Relaxed point defects in Al5Te3Sb3 (Cm)

Each is one defect in a periodic cell, named by the atoms that it adds and removes. Nearby atoms may have rearranged, and its site needn't be the most stable one. Unless it was free, the lattice is the bulk crystal's, which may come from another functional.

One Te vacancy (Al25Sb15Te14, charge +2), relaxed in r2SCAN:
54
Lattice="-9.9361 0 7.0471 -8.6774 6.4556 -7.0232 -8.6774 -6.4556 -7.0232" pbc="T T T"
Te -17.361 -0.12 -11.521
Al -14.9 -0.01 -10.467
Sb -14.607 -0.132 -7.871
Te -11.209 2.047 -7.851
Te -18.666 -2.006 -7.83
Te -11.227 -2.047 -7.841
Sb -22.01 0.026 -7.807
Al -12.404 -4.373 -7.173
Al -16.108 -2.148 -7.089
Al -12.296 4.389 -7.105
Al -15.563 2.034 -6.922
Sb -12.544 -4.334 -4.462
Te -19.886 -0.007 -4.487
Te -12.46 0.011 -4.496
Sb -23.592 -2.162 -4.427
Sb -16.175 -2.155 -4.409
Sb -8.696 -2.093 -4.419
Sb -23.606 2.132 -4.416
Sb -16.177 2.135 -4.352
Sb -8.731 2.114 -4.436
Sb -12.45 4.3 -4.414
Al -9.959 -4.362 -4.103
Al -6.187 -2.173 -3.466
Al -13.665 -2.117 -3.498
Al -21.12 2.103 -3.451
Al -6.229 2.145 -3.507
Al -17.372 4.35 -3.463
Al -17.386 -4.322 -3.449
Al -21.101 -2.144 -3.449
Al -17.46 -0.031 -3.368
Al -10.047 0.016 -3.386
Al -13.653 2.145 -3.423
Al -9.971 4.247 -3.444
Al -13.738 6.416 -3.368
Te -6.298 2.009 -0.863
Te -17.439 -4.412 -0.801
Te -13.817 -2.059 -0.848
Te -6.24 -2.037 -0.801
Sb -17.091 0.016 -0.772
Sb -9.652 0.023 -0.777
Sb -2.197 0.039 -0.759
Te -13.684 2.046 -0.784
Te -17.405 4.409 -0.812
Al -14.868 -4.425 -0.08
Al -18.558 -2.063 -0.107
Al -18.561 2.085 -0.091
Al -11.112 2.132 -0.054
Al -14.807 4.398 -0.094
Al -11.461 -1.588 0.13
Te -7.49 0.004 2.533
Te -14.939 -0.02 2.576
Sb -11.21 2.135 2.637
Sb -11.233 -2.149 2.695
Al -12.505 0.026 3.698

One Te vacancy (Al25Sb15Te14, charge -2), loosely relaxed in r2SCAN:
54
Lattice="-9.9361 0 7.0471 -8.6774 6.4556 -7.0232 -8.6774 -6.4556 -7.0232" pbc="T T T"
Al -16.292 0.003 -10.465
Al -22.292 0.011 -10.413
Sb -14.86 0 -8.157
Te -11.229 -2.046 -7.857
Te -18.627 2.08 -7.882
Te -11.226 2.053 -7.867
Te -18.644 -2.106 -7.842
Sb -22.076 0.002 -7.797
Al -12.327 -4.378 -7.084
Al -16.086 -2.074 -7.105
Al -16.081 2.081 -7.111
Al -12.324 4.385 -7.08
Te -19.888 -0.008 -4.455
Te -12.448 -0.001 -4.475
Sb -12.205 -4.354 -4.383
Sb -16.087 -2.152 -4.407
Sb -8.694 -2.09 -4.431
Sb -23.817 -1.98 -4.366
Sb -23.821 1.948 -4.361
Sb -8.708 2.097 -4.412
Sb -16.091 2.169 -4.405
Sb -12.202 4.375 -4.379
Al -9.483 -4.505 -3.569
Al -17.387 -4.281 -3.467
Al -13.555 -2.22 -3.459
Al -6.167 -2.173 -3.527
Al -21.252 -2.105 -3.485
Al -21.245 2.102 -3.499
Al -13.55 2.233 -3.477
Al -6.175 2.156 -3.526
Al -9.49 4.513 -3.518
Al -17.391 0.011 -3.389
Al -9.988 -0.001 -3.395
Al -17.382 4.3 -3.444
Te -17.417 -4.36 -0.815
Te -13.687 -2.071 -0.805
Te -6.222 -2.061 -0.834
Sb -17.101 0.022 -0.788
Sb -9.678 -0.009 -0.782
Sb -2.184 0.001 -0.758
Te -13.687 2.066 -0.829
Te -6.222 2.065 -0.836
Te -17.43 4.399 -0.785
Al -11.103 -2.1 -0.081
Al -18.565 -2.037 -0.074
Al -18.575 2.07 -0.06
Al -11.116 2.073 -0.07
Al -14.838 -4.383 -0.007
Al -14.833 4.38 -0.013
Sb -11.228 -2.185 2.626
Te -14.864 -0.008 2.573
Te -7.463 0.004 2.584
Sb -11.243 2.172 2.633
Al -12.437 -0.008 3.681

One Te vacancy (Al25Sb15Te14, charge -1, atomic moments summing to 0.4 μB), relaxed in r2SCAN:
54
Lattice="-9.9361 0 7.0471 -8.6774 6.4556 -7.0232 -8.6774 -6.4556 -7.0232" pbc="T T T"
Al -15.94 0.001 -10.496
Al -22.343 0.007 -10.409
Sb -14.776 0.004 -8.072
Te -18.602 2.04 -7.872
Te -11.227 2.049 -7.858
Te -18.61 -2.054 -7.848
Te -11.231 -2.049 -7.844
Sb -22.074 0.005 -7.797
Al -12.325 -4.391 -7.1
Al -16.052 -2.077 -7.093
Al -16.054 2.084 -7.09
Al -12.32 4.391 -7.101
Te -12.448 -0.002 -4.475
Sb -12.234 -4.386 -4.392
Sb -16.086 -2.153 -4.4
Sb -8.713 -2.155 -4.417
Sb -23.824 -1.995 -4.378
Te -19.889 -0.014 -4.449
Sb -23.82 1.978 -4.381
Sb -16.093 2.168 -4.39
Sb -8.722 2.152 -4.414
Sb -12.237 4.393 -4.394
Al -9.561 -4.57 -3.538
Al -17.403 -4.279 -3.477
Al -13.549 -2.218 -3.456
Al -6.194 -2.164 -3.502
Al -21.252 -2.09 -3.462
Al -21.239 2.085 -3.481
Al -13.551 2.227 -3.464
Al -6.201 2.154 -3.507
Al -17.402 4.299 -3.454
Al -9.565 4.571 -3.514
Al -17.389 0.007 -3.37
Al -9.988 0 -3.395
Te -17.432 -4.376 -0.825
Te -13.686 -2.075 -0.806
Te -6.229 -2.048 -0.819
Sb -17.102 0.014 -0.765
Sb -9.67 -0.001 -0.785
Sb -2.179 0 -0.788
Te -13.688 2.076 -0.816
Te -6.228 2.052 -0.827
Te -17.446 4.41 -0.794
Al -18.566 -2.055 -0.066
Al -11.096 -2.105 -0.106
Al -18.573 2.079 -0.065
Al -11.108 2.099 -0.096
Al -14.859 -4.388 -0.043
Al -14.857 4.396 -0.041
Sb -11.246 -2.2 2.602
Te -14.895 -0.006 2.575
Te -7.492 0.004 2.568
Sb -11.263 2.191 2.611
Al -12.446 -0.007 3.649

One Sb vacancy (Al25Sb14Te15, charge -3), loosely relaxed in r2SCAN:
54
Lattice="-9.9361 0 7.0471 -8.6774 6.4556 -7.0232 -8.6774 -6.4556 -7.0232" pbc="T T T"
Te -17.248 -0.001 -11.16
Al -22.396 0.002 -10.416
Al -14.913 -0.005 -9.5
Te -11.261 -2.078 -7.888
Te -11.249 2.084 -7.89
Te -18.701 -2.087 -7.819
Sb -22.117 -0.025 -7.81
Te -18.695 2.081 -7.829
Al -15.932 -1.505 -7.448
Al -15.938 1.497 -7.444
Al -12.437 -4.405 -7.159
Al -12.429 4.415 -7.166
Sb -16.132 -2.065 -4.596
Sb -16.151 2.107 -4.581
Te -12.439 -0.006 -4.522
Sb -12.439 4.322 -4.453
Sb -12.446 -4.316 -4.444
Sb -8.692 -2.167 -4.422
Sb -23.665 -2.013 -4.356
Te -19.861 0.002 -4.445
Sb -8.697 2.163 -4.41
Sb -23.658 1.988 -4.339
Al -17.332 -4.216 -3.547
Al -21.149 -2.154 -3.518
Al -6.142 -2.204 -3.462
Al -13.703 -2.141 -3.505
Al -21.138 2.164 -3.518
Al -13.7 2.152 -3.53
Al -6.147 2.192 -3.46
Al -17.327 4.248 -3.483
Al -9.959 -4.318 -3.425
Al -17.374 0.015 -3.397
Al -9.969 -0.002 -3.422
Al -9.961 4.324 -3.417
Te -17.401 -4.352 -0.872
Te -13.739 2.008 -0.892
Te -6.299 -2.151 -0.83
Te -13.75 -2.065 -0.838
Sb -17.167 0.008 -0.77
Sb -9.698 -0.004 -0.809
Sb -2.21 0.009 -0.759
Te -6.299 2.141 -0.828
Te -17.433 4.396 -0.808
Al -18.607 -2.078 -0.08
Al -11.147 -2.084 -0.111
Al -18.605 2.095 -0.066
Al -11.157 2.077 -0.13
Al -14.837 -4.384 -0.006
Al -14.842 4.33 -0.016
Te -7.492 0 2.539
Sb -11.181 -2.133 2.605
Te -14.905 -0.005 2.586
Sb -11.199 2.142 2.584
Al -12.448 0.006 3.675

One Sb vacancy (Al25Sb14Te15, charge +1), loosely relaxed in r2SCAN:
54
Lattice="-9.9361 0 7.0471 -8.6774 6.4556 -7.0232 -8.6774 -6.4556 -7.0232" pbc="T T T"
Te -17.363 -0.02 -11.462
Al -22.419 0.012 -10.394
Al -15.086 -0.01 -10.069
Te -18.664 -1.981 -7.876
Te -18.642 1.966 -7.886
Te -11.228 -2.008 -7.827
Sb -22.065 0.038 -7.787
Te -11.197 2.031 -7.84
Al -16.047 -1.701 -7.276
Al -16.046 1.68 -7.269
Al -12.367 -4.327 -7.103
Al -12.366 4.335 -7.092
Sb -16.125 -2.032 -4.529
Te -19.895 -0.008 -4.464
Te -12.451 0.013 -4.456
Sb -16.13 2.016 -4.518
Sb -12.474 -4.304 -4.411
Sb -8.71 -2.154 -4.449
Sb -8.713 2.138 -4.446
Sb -12.474 4.316 -4.401
Sb -23.654 -2.053 -4.287
Sb -23.662 2.059 -4.283
Al -17.347 -4.269 -3.6
Al -17.346 4.263 -3.599
Al -9.963 -4.31 -3.512
Al -6.23 -2.174 -3.45
Al -6.221 2.172 -3.477
Al -9.966 4.291 -3.496
Al -21.112 -2.132 -3.43
Al -13.662 -2.126 -3.438
Al -17.458 -0.01 -3.359
Al -9.976 -0.005 -3.415
Al -21.111 2.131 -3.442
Al -13.67 2.144 -3.433
Te -17.432 -4.369 -0.926
Te -17.405 4.368 -0.918
Te -6.277 -2.388 -0.8
Te -13.684 -2.073 -0.769
Sb -17.056 -0.007 -0.772
Sb -9.612 -0.002 -0.812
Sb -2.282 0.002 -0.755
Te -13.695 2.109 -0.758
Te -6.261 2.37 -0.833
Al -18.553 -2.062 -0.102
Al -11.074 -2.087 -0.102
Al -18.531 2.064 -0.098
Al -11.083 2.08 -0.1
Al -14.894 -4.409 -0.03
Al -14.866 4.458 -0.037
Te -7.464 -0.008 2.47
Sb -11.214 -2.165 2.593
Sb -11.218 2.157 2.597
Te -14.931 -0.012 2.653
Al -12.439 -0.002 3.668

One Sb vacancy (Al25Sb14Te15, charge -1), loosely relaxed in r2SCAN:
54
Lattice="-9.9361 0 7.0471 -8.6774 6.4556 -7.0232 -8.6774 -6.4556 -7.0232" pbc="T T T"
Te -17.267 -0.013 -11.232
Al -22.41 0.003 -10.375
Al -15.299 -0.031 -9.309
Te -18.608 2.086 -7.861
Te -11.244 2.058 -7.86
Te -18.651 -2.092 -7.846
Te -11.271 -2.06 -7.839
Sb -22.088 0.018 -7.765
Al -15.914 -2.012 -7.509
Al -15.883 1.986 -7.529
Al -12.374 -4.413 -7.125
Al -12.351 4.407 -7.129
Sb -16.102 -2.08 -4.662
Sb -16.104 2.07 -4.667
Sb -8.684 -2.141 -4.46
Te -19.907 -0.004 -4.474
Sb -12.452 -4.324 -4.419
Te -12.457 0.013 -4.446
Sb -8.686 2.137 -4.448
Sb -12.451 4.326 -4.422
Sb -23.722 -1.95 -4.175
Sb -23.717 1.968 -4.212
Al -17.332 -4.228 -3.587
Al -17.33 4.225 -3.58
Al -9.947 -4.295 -3.478
Al -13.69 -2.153 -3.475
Al -21.158 -2.138 -3.461
Al -6.139 -2.144 -3.523
Al -17.405 -0.003 -3.5
Al -21.158 2.147 -3.483
Al -13.7 2.169 -3.468
Al -6.148 2.153 -3.502
Al -9.957 4.29 -3.46
Al -9.967 -0.002 -3.42
Te -17.409 -4.357 -0.914
Te -6.244 -1.967 -0.868
Sb -17.126 -0.012 -0.869
Te -6.263 1.939 -0.854
Te -17.41 4.355 -0.894
Te -13.737 -2.091 -0.798
Sb -9.707 0.004 -0.803
Sb -2.163 0.007 -0.752
Te -13.764 2.118 -0.788
Al -18.588 -2.068 -0.119
Al -11.141 -2.083 -0.103
Al -18.569 2.059 -0.111
Al -11.168 2.077 -0.099
Al -14.883 -4.411 0.064
Al -14.887 4.453 0.078
Te -14.858 0.01 2.526
Te -7.479 -0.006 2.523
Sb -11.203 -2.157 2.598
Sb -11.211 2.161 2.603
Al -12.425 0.002 3.677

One Sb vacancy (Al25Sb14Te15, charge -2, atomic moments summing to 0.3 μB), loosely relaxed in r2SCAN:
54
Lattice="-9.9361 0 7.0471 -8.6774 6.4556 -7.0232 -8.6774 -6.4556 -7.0232" pbc="T T T"
Te -17.202 -0.009 -11.111
Al -22.405 0.003 -10.389
Al -15.171 -0.012 -9.142
Te -11.264 -2.068 -7.881
Te -11.249 2.067 -7.887
Te -18.68 -2.111 -7.827
Sb -22.106 -0.005 -7.787
Te -18.657 2.11 -7.838
Al -15.943 -1.937 -7.443
Al -15.934 1.925 -7.437
Al -12.386 -4.404 -7.143
Al -12.37 4.407 -7.149
Sb -16.11 -2.083 -4.625
Sb -16.121 2.103 -4.61
Sb -8.68 -2.158 -4.451
Te -19.891 -0.002 -4.469
Te -12.44 0.004 -4.515
Sb -12.438 -4.329 -4.434
Sb -8.685 2.153 -4.439
Sb -12.437 4.334 -4.44
Sb -23.712 -1.946 -4.263
Sb -23.716 1.928 -4.269
Al -17.34 -4.232 -3.575
Al -9.938 -4.312 -3.452
Al -21.175 -2.15 -3.511
Al -6.122 -2.193 -3.526
Al -13.674 -2.146 -3.507
Al -17.401 0.007 -3.469
Al -21.177 2.151 -3.517
Al -13.676 2.159 -3.51
Al -6.13 2.184 -3.52
Al -17.345 4.248 -3.534
Al -9.962 -0.003 -3.441
Al -9.947 4.311 -3.44
Te -17.392 -4.347 -0.907
Te -6.261 -2.007 -0.868
Te -6.269 1.993 -0.864
Te -13.754 2.058 -0.858
Te -17.42 4.379 -0.861
Te -13.747 -2.07 -0.843
Sb -17.153 0.001 -0.839
Sb -9.712 0 -0.824
Sb -2.177 0.01 -0.76
Al -18.596 -2.077 -0.111
Al -11.163 -2.067 -0.11
Al -18.59 2.083 -0.101
Al -11.178 2.062 -0.118
Al -14.847 -4.385 0.043
Al -14.857 4.381 0.047
Te -14.872 -0.002 2.542
Te -7.484 -0.005 2.523
Sb -11.207 -2.15 2.596
Sb -11.211 2.149 2.587
Al -12.438 0.002 3.672

One Al vacancy (Al24Sb15Te15, charge -3), relaxed in r2SCAN:
54
Lattice="-9.9361 0 7.0471 -8.6774 6.4556 -7.0232 -8.6774 -6.4556 -7.0232" pbc="T T T"
Te -17.425 0.043 -11.465
Al -15.054 -0.017 -10.435
Te -18.665 -2.058 -7.876
Te -18.644 2.078 -7.904
Te -11.203 2.073 -7.861
Te -11.197 -2.073 -7.841
Sb -22.072 0.011 -7.838
Sb -14.646 0.037 -7.821
Al -16.086 -2.044 -7.134
Al -16.19 2.085 -7.128
Al -12.366 4.397 -7.121
Al -12.4 -4.359 -7.005
Al -8.619 -2.033 -6.97
Te -19.906 0 -4.463
Sb -12.243 -4.311 -4.36
Sb -23.596 -2.125 -4.4
Sb -16.162 -2.127 -4.428
Te -12.441 -0.022 -4.438
Sb -23.643 2.131 -4.4
Sb -16.144 2.146 -4.409
Sb -8.745 2.093 -4.413
Sb -12.419 4.337 -4.421
Sb -8.856 -2.418 -4.345
Al -17.381 -4.29 -3.466
Al -13.63 -2.252 -3.506
Al -6.351 -2.153 -3.528
Al -21.134 2.167 -3.474
Al -13.627 2.155 -3.48
Al -6.227 2.158 -3.51
Al -9.858 4.365 -3.546
Al -13.669 -6.352 -3.444
Al -21.099 -2.155 -3.432
Al -9.916 -0.141 -3.434
Al -17.441 0.012 -3.383
Al -17.388 4.302 -3.446
Te -6.27 2.087 -0.854
Te -17.41 -4.35 -0.82
Te -13.673 -2.072 -0.822
Te -6.256 -2.08 -0.842
Sb -17.126 0.011 -0.786
Sb -9.688 -0.023 -0.801
Sb -2.254 0.04 -0.777
Te -13.688 2.077 -0.82
Te -17.436 4.418 -0.79
Al -14.83 -4.372 -0.077
Al -11.051 -2.17 -0.091
Al -18.557 2.083 -0.057
Al -11.088 2.072 -0.111
Al -14.835 4.405 -0.079
Sb -11.221 -2.118 2.621
Te -14.958 -0.013 2.574
Te -7.501 -0.003 2.573
Sb -11.213 2.131 2.603
Al -12.512 0.007 3.677

One Al vacancy (Al24Sb15Te15, charge -2, atomic moments summing to 0.5 μB), relaxed in r2SCAN:
54
Lattice="-9.9361 0 7.0471 -8.6774 6.4556 -7.0232 -8.6774 -6.4556 -7.0232" pbc="T T T"
Te -17.455 0.065 -11.419
Al -15.027 -0.025 -10.493
Te -11.211 -2.053 -7.85
Te -18.662 -2.036 -7.866
Sb -14.698 0.035 -7.857
Te -18.658 2.063 -7.92
Te -11.211 2.06 -7.858
Sb -22.075 0.01 -7.837
Al -16.08 -2.076 -7.118
Al -16.198 2.102 -7.115
Al -12.373 4.384 -7.119
Al -12.38 -4.344 -7.019
Al -8.626 -2.048 -6.979
Te -19.898 0 -4.471
Te -12.446 -0.006 -4.451
Sb -12.251 -4.284 -4.368
Sb -8.876 -2.43 -4.352
Sb -23.591 -2.148 -4.407
Sb -16.151 -2.13 -4.418
Sb -23.63 2.135 -4.406
Sb -16.144 2.15 -4.402
Sb -8.731 2.102 -4.415
Sb -12.414 4.331 -4.423
Al -17.374 -4.292 -3.46
Al -13.622 -2.219 -3.487
Al -6.357 -2.175 -3.518
Al -9.905 -0.133 -3.464
Al -6.221 2.145 -3.494
Al -21.122 2.162 -3.469
Al -13.628 2.163 -3.474
Al -9.86 4.353 -3.533
Al -13.641 -6.361 -3.444
Al -21.095 -2.149 -3.44
Al -17.432 0.011 -3.386
Al -17.375 4.313 -3.445
Te -17.41 -4.367 -0.816
Te -6.281 -2.065 -0.84
Te -13.67 -2.049 -0.811
Sb -17.14 0.008 -0.783
Sb -9.724 -0.019 -0.822
Sb -2.265 0.028 -0.782
Te -13.683 2.064 -0.816
Te -6.273 2.05 -0.832
Te -17.437 4.431 -0.79
Al -14.825 -4.359 -0.078
Al -11.047 -2.188 -0.076
Al -18.553 2.096 -0.056
Al -11.086 2.1 -0.096
Al -14.832 4.391 -0.084
Sb -11.208 -2.123 2.629
Te -14.969 -0.03 2.589
Te -7.485 0.008 2.562
Sb -11.208 2.134 2.611
Al -12.5 0.001 3.66

One interstitial Te atom (Al25Sb15Te16, charge -2), relaxed in r2SCAN:
56
Lattice="-9.9361 0 7.0471 -8.6774 6.4556 -7.0232 -8.6774 -6.4556 -7.0232" pbc="T T T"
Te -17.42 -0.025 -11.523
Al -14.911 -0.095 -10.534
Te -13.022 -3.048 -8.813
Sb -14.694 -0.125 -7.886
Sb -21.988 -0.02 -7.915
Te -18.704 2.05 -7.931
Te -18.654 -2.071 -7.842
Te -10.447 -1.577 -7.836
Te -11.188 1.98 -7.841
Al -16.123 1.976 -7.175
Al -16.062 -2.303 -7.126
Al -12.275 4.3 -7.146
Al -12.905 -4.867 -7.039
Sb -23.581 -2.07 -4.796
Te -19.851 0.048 -4.55
Sb -12.476 -4.294 -4.48
Te -12.422 -0.049 -4.535
Sb -16.162 2.107 -4.477
Sb -12.425 4.303 -4.453
Sb -16.209 -2.135 -4.411
Sb -8.61 -2.134 -4.405
Sb -23.602 2.119 -4.404
Sb -8.637 2.14 -4.375
Al -9.936 -4.294 -3.572
Al -13.708 -2.151 -3.501
Al -21.097 2.109 -3.457
Al -13.635 2.116 -3.547
Al -17.452 4.234 -3.51
Al -9.934 4.284 -3.472
Al -13.713 -6.441 -3.45
Al -17.401 -4.317 -3.443
Al -21.109 -2.09 -3.376
Al -6.15 -2.147 -3.416
Al -17.452 0.031 -3.351
Al -9.965 -0.016 -3.405
Al -6.095 2.269 -3.355
Te -13.636 2.091 -0.907
Te -17.495 4.398 -0.891
Te -17.372 -4.436 -0.778
Te -6.209 -2.174 -0.777
Te -13.798 -2.119 -0.838
Sb -9.839 -0.117 -0.789
Sb -2.269 -0.006 -0.752
Sb -16.76 0.22 -0.806
Te -6.881 1.552 -0.519
Al -14.876 4.428 -0.362
Al -14.813 -4.481 -0.093
Al -11.261 -2.16 -0.089
Al -11.102 2.084 -0.073
Al -18.038 -1.949 -0.01
Al -18.51 2.04 -0.045
Sb -11.281 -2.143 2.604
Te -7.545 -0.062 2.614
Te -14.954 0.032 2.606
Sb -11.229 2.177 2.631
Al -12.507 0.042 3.671

One interstitial Te atom (Al25Sb15Te16, charge -1, atomic moments summing to 0.5 μB), relaxed in r2SCAN:
56
Lattice="-9.9361 0 7.0471 -8.6774 6.4556 -7.0232 -8.6774 -6.4556 -7.0232" pbc="T T T"
Te -17.413 -0.038 -11.518
Al -14.928 -0.051 -10.49
Te -12.854 -2.952 -8.617
Te -10.358 -1.421 -8.04
Sb -14.705 -0.08 -7.858
Te -18.722 2.045 -7.918
Te -11.212 2.02 -7.864
Te -18.684 -2.084 -7.849
Sb -22.012 -0.067 -7.841
Al -16.15 2.008 -7.173
Al -16.098 -2.239 -7.125
Al -12.33 4.304 -7.129
Al -12.837 -4.896 -6.979
Sb -23.608 -2.083 -4.688
Te -19.839 0.096 -4.643
Te -12.426 -0.063 -4.539
Sb -16.159 2.117 -4.478
Sb -12.484 -4.345 -4.41
Sb -8.646 -2.154 -4.408
Sb -16.206 -2.137 -4.416
Sb -23.603 2.132 -4.406
Sb -8.599 2.141 -4.376
Sb -12.431 4.282 -4.437
Al -17.395 -4.323 -3.473
Al -9.936 -4.324 -3.547
Al -13.703 -2.163 -3.495
Al -21.073 -2.075 -3.526
Al -21.088 2.131 -3.483
Al -13.645 2.098 -3.539
Al -17.435 4.252 -3.531
Al -9.931 4.26 -3.479
Al -6.167 -2.14 -3.434
Al -17.465 0.032 -3.4
Al -9.966 0.003 -3.433
Al -13.713 6.42 -3.382
Al -6.046 2.277 -3.266
Te -13.687 2.045 -0.892
Te -17.501 4.388 -0.899
Te -17.37 -4.51 -0.808
Te -13.807 -2.117 -0.834
Te -6.249 -2.142 -0.795
Sb -9.811 -0.107 -0.817
Sb -16.89 0.161 -0.817
Sb -2.257 -0.053 -0.743
Te -6.81 1.63 -0.637
Al -14.906 4.38 -0.286
Al -14.809 -4.485 -0.086
Al -11.254 -2.141 -0.108
Al -11.129 2.055 -0.102
Al -18.056 -2.084 0.007
Al -18.551 2.062 -0.037
Sb -11.263 -2.126 2.586
Te -7.504 -0.046 2.585
Te -14.951 0.055 2.636
Sb -11.22 2.148 2.601
Al -12.5 0.029 3.679

One interstitial Sb atom (Al25Sb16Te15, charge +1), loosely relaxed in r2SCAN:
56
Lattice="-9.9361 0 7.0471 -8.6774 6.4556 -7.0232 -8.6774 -6.4556 -7.0232" pbc="T T T"
Te -16.652 0.384 -12.608
Al -14.655 0.076 -10.989
Al -22.369 -0.003 -10.375
Sb -17.672 -0.075 -10.118
Sb -15.383 -0.013 -8.354
Te -11.237 2.011 -7.857
Te -11.267 -2.061 -7.844
Sb -22.063 -0.007 -7.783
Te -18.842 -2.265 -7.605
Te -18.853 2.224 -7.575
Al -12.337 -4.391 -7.069
Al -16.213 -2.243 -7.122
Al -16.239 2.21 -7.096
Al -12.339 4.33 -7.07
Sb -23.48 -2.251 -4.466
Sb -16.122 -2.078 -4.48
Te -12.423 -0.001 -4.547
Sb -23.368 2.328 -4.46
Sb -12.455 -4.31 -4.379
Sb -8.71 -2.202 -4.401
Te -19.878 -0.015 -4.445
Sb -16.138 2.068 -4.439
Sb -8.692 2.115 -4.434
Sb -12.467 4.279 -4.379
Al -17.305 -4.311 -3.674
Al -17.285 4.304 -3.573
Al -13.639 -2.114 -3.488
Al -6.2 -2.148 -3.471
Al -13.654 2.095 -3.477
Al -6.2 2.145 -3.479
Al -21.031 -2.192 -3.443
Al -17.455 -0.017 -3.355
Al -9.972 -0.031 -3.422
Al -20.941 2.217 -3.442
Al -10.086 -4.125 -3.192
Al -10.092 3.992 -3.226
Te -17.301 -4.222 -1.054
Te -17.387 4.319 -0.955
Te -6.248 -2.062 -0.821
Te -13.732 -1.948 -0.846
Sb -9.649 0.015 -0.807
Te -13.781 1.971 -0.84
Te -6.242 2.014 -0.836
Sb -17.136 -0.01 -0.745
Sb -2.225 -0.032 -0.682
Al -14.762 -4.301 -0.136
Al -18.612 -2.072 -0.073
Al -18.583 2.081 -0.101
Al -14.832 4.332 -0.133
Al -11.206 -1.893 0.022
Al -11.263 1.879 0.03
Te -7.383 -0.02 2.455
Te -14.9 -0.005 2.603
Sb -11.138 -2.032 2.684
Sb -11.204 2.049 2.689
Al -12.492 -0.016 3.797

One interstitial Sb atom (Al25Sb16Te15, charge +3), relaxed in r2SCAN:
56
Lattice="-9.9361 0 7.0471 -8.6774 6.4556 -7.0232 -8.6774 -6.4556 -7.0232" pbc="T T T"
Te -17.365 -0.02 -11.2
Al -22.413 -0.005 -10.413
Al -14.744 -0.002 -10.437
Te -11.24 -2.052 -7.876
Te -11.18 1.977 -7.876
Te -18.731 -2.008 -7.843
Sb -22.011 -0.052 -7.828
Sb -14.644 -0.005 -7.838
Te -18.679 2.045 -7.779
Al -16.147 -2.051 -7.155
Al -12.624 -4.235 -7.109
Al -16.083 2.085 -7.107
Al -12.44 4.14 -7.038
Sb -9.634 -5.011 -6.538
Sb -16.148 -2.1 -4.456
Te -19.882 0.004 -4.501
Te -12.437 0.005 -4.527
Sb -8.71 2.121 -4.471
Sb -12.449 -4.317 -4.409
Sb -23.588 -2.179 -4.448
Sb -8.695 -2.096 -4.41
Sb -16.166 2.138 -4.42
Sb -23.571 2.181 -4.421
Sb -12.473 4.293 -4.391
Al -17.358 -4.318 -3.676
Al -21.104 -2.114 -3.493
Al -13.652 -2.101 -3.483
Al -6.189 -2.132 -3.472
Al -21.077 2.147 -3.477
Al -13.68 2.105 -3.465
Al -6.23 2.151 -3.498
Al -17.353 4.319 -3.467
Al -9.956 -4.201 -3.365
Al -17.448 0.016 -3.399
Al -10.02 0.032 -3.394
Al -10 4.173 -3.438
Te -17.238 -4.117 -0.978
Sb -2.797 -0.038 -1.031
Te -13.688 -2.017 -0.826
Te -6.286 -2.038 -0.825
Sb -9.663 0.037 -0.801
Sb -17.042 0.121 -0.811
Te -13.743 2.025 -0.823
Te -6.443 2.029 -0.849
Te -17.451 4.504 -0.819
Al -14.637 -4.388 -0.056
Al -11.094 -2.049 -0.1
Al -18.556 -1.852 -0.054
Al -11.157 2.097 -0.145
Al -18.542 2.161 -0.109
Al -14.851 4.372 -0.118
Te -14.949 0.005 2.529
Te -7.463 -0.032 2.48
Sb -11.203 2.202 2.549
Sb -11.162 -2.165 2.588
Al -12.433 0.015 3.388

One interstitial Sb atom (Al25Sb16Te15, charge -1), loosely relaxed in r2SCAN:
56
Lattice="-9.9361 0 7.0471 -8.6774 6.4556 -7.0232 -8.6774 -6.4556 -7.0232" pbc="T T T"
Te -17.488 -0.012 -11.541
Al -15.063 -0.014 -10.45
Al -21.54 0.004 -10.086
Te -18.676 -2.105 -7.887
Te -11.328 -2.033 -7.86
Sb -14.704 -0.003 -7.857
Te -11.317 2.048 -7.866
Te -18.662 2.099 -7.909
Sb -21.666 0.021 -7.366
Al -12.392 -4.397 -7.171
Al -12.389 4.412 -7.17
Al -16.109 -2.09 -7.107
Al -16.106 2.086 -7.11
Sb -12.369 -4.255 -4.473
Sb -23.739 -2.108 -4.508
Sb -8.722 -2.073 -4.477
Te -12.572 -0.005 -4.502
Sb -23.748 2.076 -4.513
Sb -8.734 2.073 -4.467
Sb -12.377 4.258 -4.471
Sb -16.257 -2.196 -4.426
Sb -16.272 2.202 -4.429
Te -19.886 -0.023 -4.33
Al -17.558 -4.413 -3.628
Al -17.563 4.431 -3.62
Al -9.892 -4.23 -3.538
Al -13.752 -2.194 -3.503
Al -6.23 -2.162 -3.541
Al -21.283 -2.107 -3.464
Al -21.287 2.079 -3.484
Al -6.238 2.145 -3.538
Al -13.762 2.194 -3.517
Al -9.906 4.228 -3.516
Al -10.104 -0.003 -3.448
Al -17.402 0.004 -3.347
Te -17.57 -4.339 -0.896
Te -13.836 -2.149 -0.869
Te -6.298 -2.06 -0.887
Sb -2.247 0.007 -0.856
Te -6.3 2.048 -0.88
Te -13.82 2.159 -0.881
Te -17.559 4.371 -0.884
Sb -9.899 -0.006 -0.837
Sb -17.155 0.025 -0.745
Al -14.918 -4.552 -0.252
Al -14.901 4.566 -0.247
Al -11.279 -2.124 -0.092
Al -18.652 -2.044 -0.133
Al -18.655 2.082 -0.125
Al -11.274 2.114 -0.089
Sb -8.067 0 1.874
Te -14.972 -0.01 2.517
Sb -11.414 -2.238 2.588
Sb -11.414 2.215 2.591
Al -12.546 -0.008 3.588
Te -6.681 0.015 4.32
